Relaxed structures: P63mc InN(11-20) on Pmc21 InGaN2(100) [wurtzite (11-20)]

1 cell of InN(11-20) on 1 of InGaN2(100), with [0001] along [001]; the film is strained by −4.6% and −4.8% in the plane and +5.0% along its normal. The learned potential PET-MAD placed the film on the substrate, for up to three pairs of terminations. DFT then relaxed up to 6 Å on each side of the interface, with the rest of the substrate held and the rest of the film rigid, and the same atoms of each slab alone.

The strained slab of P63mc InN(11-20) alone (26 In and 26 N atoms), relaxed in r2SCAN+rVV10:
52
Lattice="5.4497 0 0 0 5.8485 0 0 0 35.84" pbc="T T F"
N 4.888 1.097 6.701
N 2.164 4.749 6.7
In 2.837 0.871 6.904
In 0.113 4.974 6.905
N 2.12 1.888 8.635
In 5.433 1.916 8.6
In 2.709 3.928 8.599
N 4.845 3.957 8.635
In 2.717 1.003 10.496
N 4.856 1.041 10.484
N 2.131 4.801 10.484
In 5.442 4.839 10.496
N 2.123 1.887 12.344
In 5.438 1.908 12.345
In 2.715 3.932 12.344
N 4.849 3.954 12.345
In 2.715 1.008 14.202
N 4.849 1.03 14.203
N 2.123 4.811 14.202
In 5.438 4.832 14.203
N 2.123 1.887 16.06
In 5.438 1.908 16.062
In 2.715 3.932 16.06
N 4.849 3.954 16.061
In 2.715 1.008 17.919
N 4.849 1.03 17.92
N 2.123 4.811 17.919
In 5.438 4.832 17.92
N 2.123 1.887 19.777
In 5.438 1.908 19.778
In 2.715 3.932 19.777
N 4.849 3.954 19.778
In 2.715 1.008 21.636
N 4.849 1.03 21.637
N 2.123 4.811 21.635
In 5.438 4.832 21.637
N 2.123 1.887 23.494
In 5.438 1.908 23.495
In 2.715 3.932 23.494
N 4.849 3.954 23.495
In 2.719 0.998 25.333
In 5.444 4.84 25.335
N 4.856 1.038 25.358
N 2.131 4.8 25.358
N 2.118 1.88 27.195
In 5.433 1.919 27.236
In 2.709 3.918 27.238
N 4.843 3.957 27.195
In 2.847 0.84 28.899
In 0.122 4.992 28.901
N 4.88 1.1 29.135
N 2.156 4.731 29.14

The interface (14 Ga, 40 In and 54 N atoms), relaxed in r2SCAN+rVV10:
108
Lattice="5.4497 0 0 0 5.8485 0 0 0 60.48" pbc="T T F"
N 1.891 2.066 7.278
N 4.616 3.784 7.274
Ga 0.09 2.215 7.601
Ga 2.816 3.635 7.6
In 2.705 0.974 8.912
In 5.43 4.876 8.911
N 4.872 1.088 9.018
N 2.149 4.763 9.018
N 1.956 2.067 10.64
N 4.682 3.783 10.638
Ga 0.01 2.002 10.691
Ga 2.736 3.847 10.69
In 2.726 1.012 12.325
N 4.896 1.078 12.325
In 0.001 4.837 12.325
N 2.172 4.771 12.325
Ga 0.007 1.987 13.996
N 1.951 2.085 13.996
N 4.676 3.763 13.996
Ga 2.732 3.862 13.996
In 2.726 1.012 15.666
N 4.896 1.078 15.666
In 0.001 4.837 15.666
N 2.172 4.771 15.666
Ga 0.007 1.987 17.337
N 1.951 2.085 17.337
N 4.676 3.763 17.337
Ga 2.732 3.862 17.337
In 2.726 1.012 19.008
N 4.896 1.078 19.008
In 0.001 4.837 19.008
N 2.172 4.771 19.008
Ga 0.007 1.987 20.678
N 1.951 2.085 20.678
N 4.676 3.763 20.678
Ga 2.732 3.862 20.678
In 2.726 1.012 22.349
N 4.896 1.078 22.349
In 0.001 4.837 22.349
N 2.172 4.771 22.349
Ga 0.007 1.987 24.019
N 1.951 2.085 24.019
N 4.676 3.763 24.019
Ga 2.732 3.862 24.019
In 2.723 1.013 25.692
N 4.893 1.073 25.672
N 2.168 4.774 25.672
In 5.448 4.834 25.693
Ga 0.002 1.984 27.329
Ga 2.727 3.863 27.329
N 1.943 2.093 27.367
N 4.668 3.754 27.367
N 4.869 1.049 28.938
N 2.144 4.798 28.939
In 2.72 1.011 29.03
In 5.444 4.836 29.031
In 5.436 1.912 30.836
In 2.712 3.933 30.836
N 2.127 1.882 30.88
N 4.852 3.963 30.88
In 2.718 1.006 32.724
N 4.857 1.039 32.702
N 2.132 4.805 32.702
In 5.442 4.839 32.724
N 2.129 1.886 34.574
In 5.441 1.911 34.566
In 2.715 3.933 34.565
N 4.853 3.958 34.574
In 2.721 1.01 36.424
N 4.856 1.031 36.425
N 2.13 4.812 36.424
In 5.445 4.834 36.425
N 2.13 1.888 38.282
In 5.445 1.909 38.283
In 2.721 3.934 38.282
N 4.856 3.955 38.283
In 2.721 1.01 40.141
N 4.856 1.031 40.142
N 2.13 4.812 40.14
In 5.445 4.834 40.142
N 2.13 1.888 41.999
In 5.445 1.909 42
In 2.721 3.934 41.999
N 4.856 3.955 42
In 2.721 1.01 43.857
N 4.856 1.031 43.858
N 2.13 4.812 43.857
In 5.445 4.834 43.859
N 2.13 1.888 45.715
In 5.445 1.909 45.717
In 2.721 3.934 45.716
N 4.856 3.955 45.717
In 2.721 1.01 47.574
N 4.856 1.031 47.575
N 2.13 4.812 47.574
In 5.445 4.834 47.575
In 0.001 1.917 49.415
N 2.138 1.877 49.438
In 2.725 3.924 49.413
N 4.862 3.964 49.438
In 2.715 0.995 51.318
N 4.849 1.034 51.276
N 2.125 4.806 51.275
In 5.44 4.845 51.316
In 0.129 2.07 52.981
In 2.853 3.766 52.979
N 2.163 1.808 53.22
N 4.887 4.026 53.215
